Relaxed surfaces of LiCsB2C14 (Pmmm)

Miller indices refer to the conventional cell with roughly a = 5.0 Å, b = 8.7 Å, c = 9.9 Å. A slab's termination, or an adsorbate's site, needn't be the most stable one. Unless it was free, the lattice is the bulk crystal's, which may come from another functional.

A (122) slab (16 B, 112 C, 8 Cs and 8 Li atoms), relaxed in r2SCAN with the first 54 atoms held:
144
Lattice="13.1721 0 0 5.7902 12.0247 0 0 0 27.4291" pbc="T T F"
B 9.795 4.818 11.692
C 12.657 10.799 11.741
C 7.84 1.519 12.145
C 3.521 3.062 12.076
C 6.431 9.028 12.062
C 10.742 7.528 12.151
C 8.333 2.836 12.339
C 3.964 4.408 12.326
B 6.913 10.442 12.293
C 11.243 8.88 12.376
C 2.088 1.117 12.766
C 4.991 7.126 12.771
Li 4.487 1.021 12.914
C 9.283 5.622 12.865
Cs 13.968 7.033 12.914
C 12.194 11.588 12.851
C 2.57 2.478 12.977
C 5.481 8.444 12.963
C 6.885 0.925 13.062
C 9.773 6.941 13.057
B 7.851 3.625 13.535
C 3.521 5.187 13.452
C 10.8 9.659 13.501
C 6.431 11.23 13.489
C 1.134 0.523 13.683
C 4.022 6.539 13.677
C 8.333 5.038 13.766
C 11.243 11.005 13.752
C 2.106 3.267 14.087
B 4.968 9.248 14.136
C 6.403 1.674 14.218
C 9.283 7.655 14.182
Cs 11.073 3.138 14.286
Li 7.382 9.151 14.286
C 2.57 4.603 14.353
B 9.795 9.054 14.436
C 5.481 10.647 14.389
C 6.867 3.01 14.484
C 0.641 1.238 14.805
C 3.521 7.297 14.819
C 7.84 5.754 14.888
C 10.742 11.763 14.894
B 14.295 2.652 15.037
C 5.453 1.09 15.119
C 8.333 7.071 15.083
C 17.136 8.643 15.07
C 15.26 5.352 15.509
C 18.163 11.361 15.515
C 6.403 3.799 15.595
C 9.283 9.857 15.609
C 12.862 0.655 15.706
Li 4.487 5.256 15.657
C 15.742 6.713 15.72
Cs 13.968 11.268 15.657
Cs 16.021 8.794 6.824
Li 11.494 8.716 8.339
C 13.696 7.881 8.52
C 9.587 9.539 8.57
C 14.995 11.152 8.626
B 4.92 0.846 8.901
Li 7.466 1.028 8.933
C 5.606 2.051 8.932
C 12.445 5.462 8.946
C 8.079 7.283 8.865
C 8.64 8.479 8.925
B 9.654 0.378 9.037
C 12.778 6.806 9.095
Cs 14.136 2.741 9.162
C 13.545 9.045 9.364
C 9.282 10.656 9.398
C 6.405 5.012 9.533
B 7.104 6.305 9.467
C 14.086 10.449 9.469
C 10.967 3.356 9.585
C 9.775 12.015 9.581
C 11.442 4.696 9.684
C 5.087 2.827 9.993
C 9.4 1.391 10.099
C 7.799 8.999 10.11
C 5.585 4.195 10.186
C 12.12 7.435 10.219
C 9.921 2.737 10.331
C 8.263 10.311 10.32
C 12.596 8.73 10.414
C 3.547 0.916 10.691
C 6.433 7.005 10.74
B 13.644 11.34 10.721
C 10.835 5.441 10.808
C 4.052 2.287 10.913
C 6.901 8.327 10.936
C 8.38 0.766 10.992
C 11.216 6.78 11.045
C 9.307 3.421 11.444
B 4.977 5.03 11.393
Cs 16.919 10.769 11.388
C 7.848 11.106 11.373
C 12.165 9.487 11.51
C 2.56 0.394 11.614
Li 7.437 4.988 11.604
C 5.487 6.413 11.623
C 6.888 5.146 15.812
C 9.781 11.167 15.772
C 5.017 1.873 16.231
C 13.923 3.434 16.173
C 16.67 9.415 16.204
B 7.824 7.899 16.264
C 14.273 4.771 16.396
C 17.159 10.798 16.431
C 5.478 3.188 16.501
C 8.305 9.335 16.52
C 15.173 7.452 16.828
C 9.243 11.906 16.834
Li 1.493 1.411 16.892
B 12.381 1.546 16.865
C 12.962 2.955 17.042
C 6.39 5.892 16.964
B 4.004 1.27 17.13
C 15.685 8.803 17.067
C 6.83 7.251 17.184
C 13.494 5.291 17.492
C 16.594 11.608 17.556
C 4.994 3.871 17.698
C 7.754 10.085 17.658
C 11.257 1.008 17.752
B 13.988 6.753 17.755
C 8.317 11.429 17.801
C 12.579 4.031 17.906
C 5.44 5.231 17.88
Cs 10.456 6.865 18.101
C 15.217 9.678 18.168
C 6.367 8.144 18.265
C 15.62 11.016 18.426
C 3.604 1.945 18.489
C 11.059 2.198 18.515
C 6.726 9.506 18.468
B 2.953 0.635 18.645
C 11.483 3.405 18.636
C 4.213 3.152 18.658
C 13.589 7.869 18.751
C 14.202 8.943 18.834
Li 17.944 10.133 18.773
C 5.071 6.149 18.883
C 5.426 7.337 18.979
Cs 8.477 1.149 20.217

A (101) slab (12 B, 84 C, 6 Cs and 6 Li atoms), relaxed in r2SCAN with the first 42 atoms held:
108
Lattice="8.7332 0 0 0 11.0769 0 0 0 29.2794" pbc="T T F"
B 1.466 4.766 12.105
C 2.966 4.753 12.099
C 5.768 4.753 12.099
B 7.267 4.766 12.105
C 0.717 8.773 12.682
C 3.65 8.77 12.733
C 5.084 8.77 12.733
C 8.016 8.773 12.682
Cs 4.367 0.941 12.982
Li 0 6.479 12.982
C 3.65 4.189 13.232
C 5.084 4.189 13.232
C 0.717 4.186 13.283
C 8.016 4.186 13.283
B 1.466 8.193 13.859
C 2.966 8.206 13.866
C 5.768 8.206 13.866
B 7.267 8.193 13.859
C 1.458 3.636 14.362
C 2.909 3.628 14.357
C 5.825 3.628 14.357
C 7.275 3.636 14.362
C 0.717 7.577 15.018
C 3.65 7.617 14.986
C 5.084 7.617 14.986
C 8.016 7.577 15.018
Li 4.367 5.33 15.228
Cs 0 10.868 15.228
C 0.717 3.083 15.439
C 8.016 3.083 15.439
C 3.65 3.043 15.47
C 5.084 3.043 15.47
C 1.458 7.024 16.095
C 2.909 7.032 16.1
C 5.825 7.032 16.1
C 7.275 7.024 16.095
B 1.466 2.467 16.597
C 2.966 2.454 16.591
C 5.768 2.454 16.591
B 7.267 2.467 16.597
C 0.717 6.474 17.174
C 8.016 6.474 17.174
Cs 4.367 3.56 7.916
C 0.621 10.879 8.138
C 8.113 10.879 8.138
C 3.75 0.22 8.592
C 4.983 0.22 8.592
Li 0 8.692 8.564
C 0.634 6.536 8.87
C 3.737 6.528 8.921
C 4.996 6.528 8.921
C 8.099 6.536 8.87
B 1.482 10.416 9.302
B 7.252 10.416 9.302
C 2.923 10.605 9.472
C 5.81 10.605 9.472
C 1.475 5.97 9.87
C 2.881 5.952 9.9
C 5.852 5.952 9.9
C 7.258 5.97 9.87
C 0.712 9.796 10.464
C 8.021 9.796 10.464
Cs 0 2.095 10.589
C 3.649 9.989 10.564
C 5.084 9.989 10.564
Li 4.367 7.667 10.75
C 0.708 5.395 10.936
C 8.026 5.395 10.936
C 3.65 5.336 10.989
C 5.083 5.336 10.989
C 1.457 9.303 11.584
C 2.901 9.336 11.62
C 5.833 9.336 11.62
C 7.276 9.303 11.584
C 3.651 6.459 17.197
C 5.082 6.459 17.197
Li 0 4.144 17.419
C 3.652 1.83 17.681
C 5.082 1.83 17.681
C 0.714 1.91 17.79
C 8.019 1.91 17.79
C 2.966 5.842 18.297
C 5.768 5.842 18.297
B 1.473 5.858 18.327
B 7.26 5.858 18.327
C 2.912 1.242 18.778
C 5.822 1.242 18.778
C 1.468 1.353 18.857
C 7.265 1.353 18.857
C 3.669 5.164 19.331
C 5.064 5.164 19.331
C 0.696 5.162 19.49
C 8.037 5.162 19.49
Cs 0 8.746 19.507
C 3.638 0.514 19.808
C 5.095 0.514 19.808
C 0.707 0.886 19.995
C 8.027 0.886 19.995
C 1.691 4.646 20.247
C 7.042 4.646 20.247
C 2.931 4.464 20.355
C 5.802 4.464 20.355
Li 4.367 2.737 20.564
B 1.667 0.293 20.922
B 7.066 0.293 20.922
C 2.966 10.947 20.888
C 5.767 10.947 20.888
Cs 4.367 8.177 21.21

A (101) slab (12 B, 84 C, 6 Cs and 6 Li atoms), relaxed in r2SCAN with the first 42 atoms held:
108
Lattice="8.7332 0 0 0 11.0769 0 0 0 29.2794" pbc="T T F"
B 1.466 4.766 12.105
C 2.966 4.753 12.099
C 5.768 4.753 12.099
B 7.267 4.766 12.105
C 0.717 8.773 12.682
C 3.65 8.77 12.733
C 5.084 8.77 12.733
C 8.016 8.773 12.682
Cs 4.367 0.941 12.982
Li 0 6.479 12.982
C 3.65 4.189 13.232
C 5.084 4.189 13.232
C 0.717 4.186 13.283
C 8.016 4.186 13.283
B 1.466 8.193 13.859
C 2.966 8.206 13.866
C 5.768 8.206 13.866
B 7.267 8.193 13.859
C 1.458 3.636 14.362
C 2.909 3.628 14.357
C 5.825 3.628 14.357
C 7.275 3.636 14.362
C 0.717 7.577 15.018
C 3.65 7.617 14.986
C 5.084 7.617 14.986
C 8.016 7.577 15.018
Li 4.367 5.33 15.228
Cs 0 10.868 15.228
C 0.717 3.083 15.439
C 8.016 3.083 15.439
C 3.65 3.043 15.47
C 5.084 3.043 15.47
C 1.458 7.024 16.095
C 2.909 7.032 16.1
C 5.825 7.032 16.1
C 7.275 7.024 16.095
B 1.466 2.467 16.597
C 2.966 2.454 16.591
C 5.768 2.454 16.591
B 7.267 2.467 16.597
C 0.717 6.474 17.174
C 8.016 6.474 17.174
Cs 4.367 3.581 7.806
C 0.621 10.876 8.14
C 8.112 10.876 8.14
C 3.75 0.25 8.616
C 4.983 0.25 8.616
Li 0 8.685 8.556
C 0.637 6.529 8.861
C 3.733 6.514 8.904
C 5.001 6.514 8.904
C 8.096 6.529 8.861
B 1.482 10.418 9.304
B 7.251 10.418 9.304
C 2.922 10.619 9.482
C 5.811 10.619 9.482
C 2.886 5.942 9.896
C 5.848 5.942 9.896
C 1.473 5.963 9.868
C 7.261 5.963 9.868
Cs 0 2.099 10.545
C 0.713 9.796 10.464
C 8.02 9.796 10.464
C 3.649 9.997 10.57
C 5.084 9.997 10.57
Li 4.367 7.687 10.707
C 0.71 5.392 10.935
C 8.024 5.392 10.935
C 3.649 5.332 10.986
C 5.084 5.332 10.986
C 1.456 9.303 11.585
C 2.901 9.337 11.622
C 5.832 9.337 11.622
C 7.277 9.303 11.585
C 3.651 6.461 17.198
C 5.083 6.461 17.198
Li 0 4.156 17.411
C 3.651 1.829 17.68
C 5.082 1.829 17.68
C 0.714 1.91 17.792
C 8.019 1.91 17.792
C 2.965 5.846 18.299
C 5.768 5.846 18.299
B 1.474 5.86 18.328
B 7.259 5.86 18.328
C 2.911 1.238 18.776
C 5.822 1.238 18.776
C 1.468 1.352 18.858
C 7.265 1.352 18.858
C 3.668 5.173 19.337
C 5.065 5.173 19.337
C 0.696 5.17 19.494
C 8.037 5.17 19.494
Cs 0 8.737 19.496
C 3.638 0.506 19.801
C 5.095 0.506 19.801
C 0.707 0.883 19.996
C 8.026 0.883 19.996
C 1.691 4.659 20.254
C 7.043 4.659 20.254
C 2.931 4.48 20.364
C 5.802 4.48 20.364
Li 4.367 2.762 20.528
B 1.672 0.29 20.919
B 7.061 0.29 20.919
C 2.968 10.933 20.88
C 5.765 10.933 20.88
Cs 4.367 8.147 21.188

A (101) slab (20 B, 140 C, 10 Cs and 10 Li atoms), relaxed in r2SCAN with the first 42 atoms held:
180
Lattice="8.7332 0 0 0 11.0769 0 0 0 38.2635" pbc="T T F"
B 1.466 2.467 16.597
C 2.966 2.454 16.591
C 5.768 2.454 16.591
B 7.267 2.467 16.597
C 0.717 6.474 17.174
C 3.65 6.471 17.225
C 5.084 6.471 17.225
C 8.016 6.474 17.174
Li 0 4.181 17.474
Cs 4.367 9.719 17.474
C 3.65 1.89 17.724
C 5.084 1.89 17.724
C 0.717 1.887 17.775
C 8.016 1.887 17.775
B 1.466 5.894 18.351
C 2.966 5.907 18.358
C 5.768 5.907 18.358
B 7.267 5.894 18.351
C 2.909 1.329 18.849
C 5.825 1.329 18.849
C 1.458 1.338 18.854
C 7.275 1.338 18.854
C 0.717 5.279 19.51
C 3.65 5.318 19.478
C 5.084 5.318 19.478
C 8.016 5.279 19.51
Li 4.367 3.031 19.72
Cs 0 8.57 19.72
C 0.717 0.784 19.931
C 8.016 0.784 19.931
C 3.65 0.745 19.963
C 5.084 0.745 19.963
C 1.458 4.725 20.587
C 2.909 4.734 20.592
C 5.825 4.734 20.592
C 7.275 4.725 20.587
B 1.466 0.168 21.089
C 2.966 0.156 21.083
C 5.768 0.156 21.083
B 7.267 0.168 21.089
C 0.717 4.175 21.666
C 8.016 4.175 21.666
Cs 4.367 3.595 7.754
C 0.621 10.85 8.129
C 8.112 10.85 8.129
Li 0 8.659 8.539
C 3.749 0.298 8.657
C 4.985 0.298 8.657
C 0.638 6.502 8.847
C 8.095 6.502 8.847
C 3.731 6.506 8.909
C 5.002 6.506 8.909
B 1.488 10.399 9.293
B 7.245 10.399 9.293
C 2.923 10.633 9.497
C 5.811 10.633 9.497
C 1.472 5.934 9.854
C 2.887 5.921 9.894
C 5.846 5.921 9.894
C 7.261 5.934 9.854
C 0.715 9.765 10.443
C 8.018 9.765 10.443
Cs 0 2.078 10.478
C 3.649 10.007 10.585
C 5.085 10.007 10.585
Li 4.367 7.687 10.697
C 0.709 5.348 10.91
C 8.024 5.348 10.91
C 3.649 5.31 10.987
C 5.084 5.31 10.987
C 1.458 9.274 11.566
C 2.903 9.327 11.626
C 5.83 9.327 11.626
C 7.275 9.274 11.566
B 1.466 4.72 12.075
C 2.962 4.72 12.097
C 5.772 4.72 12.097
B 7.267 4.72 12.075
C 0.717 8.733 12.651
C 8.017 8.733 12.651
C 3.649 8.761 12.746
C 5.085 8.761 12.746
Cs 4.367 0.958 13.013
Li 0 6.451 13.002
C 3.649 4.171 13.234
C 5.084 4.171 13.234
C 0.716 4.137 13.253
C 8.017 4.137 13.253
B 1.464 8.171 13.842
B 7.269 8.171 13.842
C 2.964 8.187 13.864
C 5.769 8.187 13.864
C 1.456 3.614 14.347
C 7.277 3.614 14.347
C 2.909 3.617 14.356
C 5.824 3.617 14.356
C 0.716 7.561 15.006
C 3.65 7.603 14.987
C 5.083 7.603 14.987
C 8.017 7.561 15.006
Li 4.367 5.326 15.247
Cs 0 10.857 15.21
C 0.717 3.074 15.431
C 8.016 3.074 15.431
C 3.649 3.043 15.473
C 5.084 3.043 15.473
C 1.456 7.017 16.091
C 2.909 7.026 16.099
C 5.825 7.026 16.099
C 7.277 7.017 16.091
C 3.648 4.161 21.703
C 5.085 4.161 21.703
Li 0 1.881 21.962
C 3.649 10.656 22.208
C 5.084 10.656 22.208
C 0.717 10.672 22.269
C 8.017 10.672 22.269
B 1.466 3.597 22.845
C 2.964 3.592 22.835
C 5.77 3.592 22.835
B 7.267 3.597 22.845
C 1.458 10.13 23.349
C 2.91 10.108 23.332
C 5.823 10.108 23.332
C 7.275 10.13 23.349
C 0.718 3.002 24.019
C 3.648 3.026 23.966
C 5.085 3.026 23.966
C 8.016 3.002 24.019
Li 4.367 0.727 24.21
Cs 0 6.31 24.233
Cs 4.367 6.289 24.192
C 3.649 9.539 24.448
C 5.084 9.539 24.448
C 0.718 9.595 24.436
C 8.016 9.595 24.436
C 1.459 2.463 25.098
C 2.91 2.472 25.086
C 5.823 2.472 25.086
C 7.274 2.463 25.098
B 1.467 8.986 25.599
C 2.967 8.961 25.576
C 5.766 8.961 25.576
B 7.266 8.986 25.599
C 0.712 1.921 26.187
C 3.651 1.898 26.19
C 5.082 1.898 26.19
C 8.021 1.921 26.187
Li 0 10.673 26.394
C 3.651 8.338 26.672
C 5.083 8.338 26.672
C 0.715 8.42 26.789
C 8.018 8.42 26.789
B 1.474 1.296 27.33
C 2.966 1.281 27.292
C 5.768 1.281 27.292
B 7.259 1.296 27.33
C 2.911 7.721 27.758
C 5.823 7.721 27.758
C 1.467 7.834 27.841
C 7.266 7.834 27.841
C 3.669 0.601 28.325
C 5.064 0.601 28.325
C 0.697 0.594 28.489
C 8.037 0.594 28.489
Cs 0 4.059 28.652
C 3.638 6.961 28.765
C 5.095 6.961 28.765
C 0.707 7.334 28.966
C 8.027 7.334 28.966
C 1.692 0.08 29.244
C 7.041 0.08 29.244
C 2.933 10.977 29.347
C 5.8 10.977 29.347
Li 4.367 9.257 29.431
C 2.966 6.28 29.823
C 5.767 6.28 29.823
B 1.673 6.721 29.873
B 7.061 6.721 29.873
Cs 4.367 3.504 30.242
